Relaxed surfaces of Ga3In8AlAs12 (I-4)

Miller indices refer to the conventional cell with roughly a = 6.0 Å, c = 35.7 Å. A slab's termination, or an adsorbate's site, needn't be the most stable one. Unless it was free, the lattice is the bulk crystal's, which may come from another functional.

A (110) slab (3 Al, 36 As, 9 Ga and 24 In atoms), relaxed in r2SCAN with the first 24 atoms held:
72
Lattice="8.4347 0 0 -4.2174 17.8393 0 0 0 25.0916" pbc="T T F"
As 6.3 4.34 11.389
As 2.125 10.362 11.387
As -2.206 16.392 11.392
Ga 0 0 11.498
In 4.217 0 11.498
In 0 5.879 11.498
In 4.217 5.936 11.498
In 0 11.903 11.498
In 4.217 11.96 11.498
As 2.135 4.34 11.607
As -2.125 10.362 11.609
As 2.206 16.392 11.604
As 0.106 1.447 13.51
Ga 2.109 2.894 13.607
In 6.326 2.898 13.607
As -0.111 7.477 13.591
As 4.328 7.477 13.623
Al -2.109 8.92 13.607
In 2.109 8.92 13.607
As 0.109 13.499 13.581
As 4.108 13.499 13.633
In -2.109 14.941 13.607
Ga 2.109 14.945 13.607
As 4.111 1.447 13.704
As 2.101 4.17 6.957
As -2.097 10.193 6.951
As 1.987 16.26 6.993
As 6.348 4.116 7.153
As 2.095 10.158 7.156
As -1.976 16.213 7.181
In 0.029 5.515 7.725
In 4.203 5.476 7.728
In -0.029 11.538 7.734
In 4.242 11.501 7.715
In 4.201 17.447 7.728
Ga 0.037 17.45 7.805
As 4.32 1.497 9.328
In 2.101 2.949 9.325
Ga 6.336 2.948 9.326
In -2.107 8.964 9.32
Al 2.11 8.967 9.314
As 4.32 13.526 9.349
Ga -2.111 14.991 9.326
In 2.103 14.981 9.331
As 0.107 7.506 9.398
As 4.113 7.506 9.364
As -0.109 13.53 9.413
As -0.102 1.493 9.527
As 2.092 4.397 15.572
As -2.101 10.407 15.576
As 2.01 16.423 15.576
Ga 4.22 0.031 15.758
In 8.423 0.042 15.776
As 6.336 4.396 15.803
In 0.008 5.989 15.814
In 4.202 5.955 15.816
As 2.107 10.397 15.824
In -0.003 11.993 15.796
In 4.229 11.977 15.822
As -2.016 16.416 15.806
Ga 6.329 2.499 17.307
Al 2.107 8.511 17.349
Ga -2.07 14.533 17.34
In 2.115 2.495 17.362
In 6.327 8.523 17.398
In 2.088 14.54 17.393
As 4.349 1.217 17.924
As -0.126 1.345 18.097
As 0.121 7.33 18.11
As 4.095 7.323 18.098
As -0.12 13.309 18.112
As 4.352 13.38 18.082

A (106) slab (5 Al, 60 As, 15 Ga and 40 In atoms), relaxed in r2SCAN with the first 24 atoms held:
120
Lattice="5.9643 0 0 0 50.5328 0 0 0 23.0435" pbc="T T F"
As 1.497 0.068 11.381
As 1.424 12.659 11.416
As 1.396 29.428 11.384
Ga 2.982 2.043 11.454
As 1.586 4.079 11.467
In 2.982 6.303 11.503
In 2.982 10.521 11.51
As 1.55 16.99 11.528
As 1.635 21.072 11.543
Ga 2.982 23.155 11.51
In 2.982 27.313 11.457
In 2.982 31.529 11.462
As 1.581 33.761 11.494
Al 2.982 35.788 11.51
As 1.558 37.798 11.543
In 2.982 40.006 11.517
As 1.347 46.348 11.534
In 2.982 48.421 11.51
As 1.401 8.4 11.589
In 2.982 14.78 11.558
Ga 2.982 18.999 11.566
As 1.485 25.131 11.584
In 2.982 44.263 11.563
As 1.432 42.121 11.662
As 1.325 33.646 6.928
As 1.404 4.324 6.994
As 1.434 8.288 7.012
As 1.324 16.924 6.966
As 1.365 38.031 7.023
As 1.156 0.005 7.138
As 1.176 12.646 7.143
As 1.333 21.287 7.054
As 1.501 25.27 7.108
As 1.397 41.989 7.074
As 1.291 29.263 7.162
As 1.176 46.326 7.199
In 2.568 2.112 7.741
In 2.579 10.525 7.726
In 2.568 19.084 7.743
In 2.59 31.48 7.702
In 2.58 35.812 7.673
Ga 2.586 6.295 7.759
In 2.577 14.767 7.755
Ga 2.563 23.221 7.841
Ga 2.591 27.319 7.837
Al 2.564 39.996 7.796
In 2.58 44.206 7.756
In 2.571 48.446 7.813
In 0.043 4.152 9.284
As 4.444 6.292 9.308
In 0.051 8.411 9.28
Al 0.041 12.649 9.333
In 0.06 16.884 9.311
In 0.038 25.25 9.334
As 4.517 27.431 9.306
Ga 0.039 29.412 9.291
In 0.08 33.674 9.287
In 0.043 37.897 9.334
As 4.439 40.032 9.325
Ga 0.04 50.518 9.344
As 4.582 10.626 9.389
As 4.584 14.67 9.436
In 0.044 21.112 9.389
As 4.612 31.454 9.363
In 0.057 42.151 9.369
As 4.561 44.356 9.433
Ga 0.046 46.365 9.395
As 4.635 48.434 9.43
As 4.509 1.969 9.483
As 4.362 23.184 9.465
As 4.439 35.769 9.502
As 4.445 18.984 9.557
As 4.428 2.057 13.473
As 4.508 23.228 13.483
As 4.438 35.792 13.519
As 4.599 6.389 13.605
As 4.578 10.436 13.634
As 4.383 18.979 13.601
Ga 0.043 25.194 13.631
As 4.583 27.22 13.575
As 4.591 40.127 13.634
In 0.048 50.474 13.632
In 0.067 4.158 13.666
Al 0.045 8.42 13.689
In 0.069 12.637 13.715
As 4.467 14.753 13.731
In 0.043 16.899 13.732
In 0.048 21.059 13.697
In 0.052 29.429 13.697
As 4.424 31.531 13.673
In 0.038 33.658 13.682
Ga 0.05 42.159 13.738
As 4.64 44.232 13.65
Ga 0.023 46.316 13.66
As 4.49 48.302 13.671
In 0.06 37.901 13.756
Ga 2.568 48.395 15.147
Ga 2.577 18.915 15.223
In 2.564 23.092 15.237
In 2.577 27.292 15.25
Al 2.565 31.535 15.223
In 2.578 44.262 15.249
In 2.575 2.037 15.295
In 2.575 6.323 15.268
In 2.583 10.586 15.305
Ga 2.598 14.826 15.259
In 2.571 35.703 15.338
In 2.587 40.019 15.315
As 1.274 46.454 15.787
As 1.186 8.453 15.876
As 1.132 25.193 15.853
As 1.201 42.151 15.923
As 1.383 50.348 15.938
As 1.294 4.175 16.037
As 1.427 12.83 15.999
As 1.489 16.875 15.973
As 1.387 20.881 16.002
As 1.431 29.529 15.964
As 1.353 33.491 15.996
As 1.325 37.865 16.101

A (107) slab (3 Al, 36 As, 9 Ga and 24 In atoms), relaxed in r2SCAN with the first 26 atoms held:
72
Lattice="5.9643 0 0 -2.9821 27.4591 0 0 0 25.7579" pbc="T T F"
As 4.569 8.697 10.838
In 0 10.912 11.045
As 4.383 12.996 11.291
In 0 15.117 11.375
As -1.558 17.256 11.445
In 0 19.36 11.75
As -1.432 21.566 11.889
Ga 0 23.566 12.081
As -1.347 25.635 12.217
Ga 2.982 0.254 12.344
As 1.485 2.219 12.569
In 2.982 4.404 12.61
As 1.396 6.519 12.699
In 2.982 8.608 12.938
As 1.581 10.83 13.141
Al 2.982 12.85 13.313
As 1.558 14.852 13.499
In 2.982 17.055 13.643
As 1.432 19.153 13.95
In 2.982 21.296 14.016
As 1.347 23.377 14.146
As 4.479 0.17 14.32
In 2.982 25.446 14.281
Ga 0 2.134 14.544
As 4.569 4.163 14.713
In 0 6.378 14.92
As 4.053 17.461 7.217
As -1.665 21.776 7.344
As -1.643 26.151 7.761
In -0.955 15.076 7.934
In -0.468 19.498 7.956
As 1.496 2.682 8.138
In -0.426 23.874 8.276
As 1.272 6.673 8.492
As 1.311 11.112 8.645
Ga 2.552 0.568 8.697
Ga 2.562 4.686 9.021
In 3.008 13.142 9.016
In 2.529 8.89 9.17
As 1.441 15.319 9.186
Al 2.897 17.337 9.38
As 1.56 19.393 9.629
In 3.029 21.587 9.668
As 1.461 23.681 10.085
In 3.026 25.812 10.07
As 4.359 0.422 10.309
In 0.01 2.505 10.332
As 4.507 4.69 10.484
Ga 0.013 6.682 10.61
As 4.406 8.481 15.162
In 0.051 10.609 15.32
As 4.441 12.746 15.331
In 0.068 14.851 15.712
As -1.364 17.092 15.781
Ga 0.066 19.119 16.035
As -1.293 21.214 16.114
Ga 0.1 23.267 16.28
As -1.269 25.292 16.356
In 2.52 4.176 16.499
In 3.179 0.054 16.562
As 1.11 1.726 16.733
Al 2.542 8.389 16.701
In 2.578 12.56 17.146
As 1.315 6.345 17.265
In 2.6 16.908 17.458
As 1.35 10.282 17.633
In 2.621 21.239 17.735
Ga 2.78 25.485 17.766
As 1.331 14.676 18.057
As 5.319 0.444 18.228
As 1.24 19.042 18.209
As 1.415 23.515 18.379

A (110) slab (6 Al, 72 As, 18 Ga and 48 In atoms), relaxed in r2SCAN:
144
Lattice="8.4347 0 0 0 35.6785 0 0 0 27.1864" pbc="T T F"
As 0.128 1.497 6.959
As 4.339 7.434 7.028
As 8.315 7.448 7.002
As 0.127 13.357 7.029
As 4.079 1.356 7.144
As 4.089 13.436 7.07
In 6.318 2.546 7.75
Ga 2.103 2.581 7.785
In 2.108 8.591 7.76
Al 6.329 8.586 7.798
Ga 2.073 14.536 7.812
In 6.357 14.535 7.764
As 2.126 28.157 8.924
As 6.208 34.225 8.915
As 6.322 22.043 9.015
As 6.311 28.106 9.135
As 2.234 34.161 9.14
As 2.133 21.991 9.214
In 0.019 35.601 9.151
Ga 4.213 35.643 9.231
As 2.1 4.486 9.321
In 4.235 6.013 9.291
In 8.422 6.039 9.269
In 4.209 11.995 9.336
As 6.329 10.45 9.363
In 0.006 12.009 9.355
As 2.027 16.435 9.354
As 6.342 4.479 9.554
As 2.104 10.466 9.615
As 6.429 16.424 9.598
In 0.025 29.456 9.725
In 4.249 23.41 9.782
In 8.422 23.378 9.78
In 4.193 29.498 9.754
Ga 0.04 17.666 9.987
In 4.203 17.728 9.958
In 2.113 26.877 11.246
Ga 2.11 32.943 11.204
In 6.33 32.978 11.159
As 4.322 1.555 11.264
Al 6.326 26.881 11.257
As 8.328 1.519 11.414
Ga 2.12 20.932 11.429
In 6.326 20.919 11.418
As 4.325 25.419 11.427
As 8.332 25.419 11.394
As 0.096 31.484 11.355
As 4.126 31.494 11.428
In 2.104 2.978 11.513
Ga 6.328 2.98 11.531
As 0.114 7.583 11.474
As 4.104 7.591 11.466
As 4.33 13.52 11.514
As 8.324 13.538 11.546
Al 2.11 9.029 11.642
In 6.326 9.017 11.636
As 0.113 19.436 11.559
In 2.119 14.955 11.727
Ga 6.315 14.964 11.729
As 4.114 19.479 11.797
As 6.336 28.274 13.332
As 2.01 34.313 13.334
In 4.227 0.077 13.395
Ga 8.428 0.085 13.383
As 6.304 4.465 13.521
As 2.085 22.305 13.47
As 2.098 28.278 13.539
In 4.219 29.843 13.477
In 8.432 29.883 13.458
As 6.427 34.298 13.533
In 0.002 6.023 13.588
In 4.216 6.069 13.595
As 2.12 10.439 13.648
In 0.002 23.908 13.591
In 4.215 23.862 13.599
As 2.132 4.466 13.716
In 4.22 12.043 13.728
In 8.433 12.004 13.709
As 6.225 16.459 13.653
As 6.349 22.304 13.666
Ga 4.224 17.924 13.804
In 8.425 17.917 13.791
As 6.316 10.435 13.854
As 2.208 16.474 13.853
As 0.104 1.64 15.39
Al 2.108 26.868 15.545
In 2.098 32.794 15.459
Ga 6.337 32.803 15.457
As 4.104 1.596 15.627
In 6.326 26.857 15.551
As 4.328 31.377 15.641
In 2.113 20.817 15.673
Ga 6.324 20.82 15.656
As 0.113 25.431 15.721
As 4.103 25.423 15.713
As 8.322 31.359 15.672
Ga 2.098 3.093 15.757
In 6.326 3.08 15.769
As 4.32 7.58 15.792
As 8.327 7.58 15.76
As 4.121 13.645 15.831
As 0.091 13.655 15.759
As 4.324 19.358 15.773
In 2.104 9.038 15.941
Al 6.326 9.041 15.93
As 8.33 19.394 15.922
Ga 2.107 15.104 15.983
In 6.322 15.138 16.027
Ga 4.178 35.505 17.2
In 0.014 35.567 17.229
In 4.23 5.539 17.406
In 8.403 5.571 17.404
In 0.025 11.659 17.432
In 4.192 11.617 17.462
As 6.31 22.318 17.633
As 2.113 28.306 17.572
As 6.224 34.263 17.588
As 6.323 28.29 17.823
In 4.212 29.848 17.831
As 2.191 34.275 17.833
As 2.118 22.326 17.866
In 4.23 23.878 17.917
In 8.417 23.852 17.895
In 0.009 29.834 17.85
As 2.084 4.151 17.972
As 1.983 16.321 18.046
Ga 0.004 17.804 17.956
In 4.198 17.762 18.036
As 6.341 10.267 18.052
As 6.33 4.204 18.172
As 2.092 10.318 18.263
As 6.445 16.386 18.271
Ga 2.115 20.421 19.401
In 6.334 20.385 19.437
In 2.109 26.43 19.427
Al 6.323 26.425 19.389
Ga 2.144 32.375 19.375
In 6.296 32.374 19.423
As 0.139 19.195 20.042
As 0.128 31.275 20.117
As 4.089 19.336 20.227
As 4.337 25.287 20.185
As 8.313 25.274 20.159
As 4.09 31.196 20.158
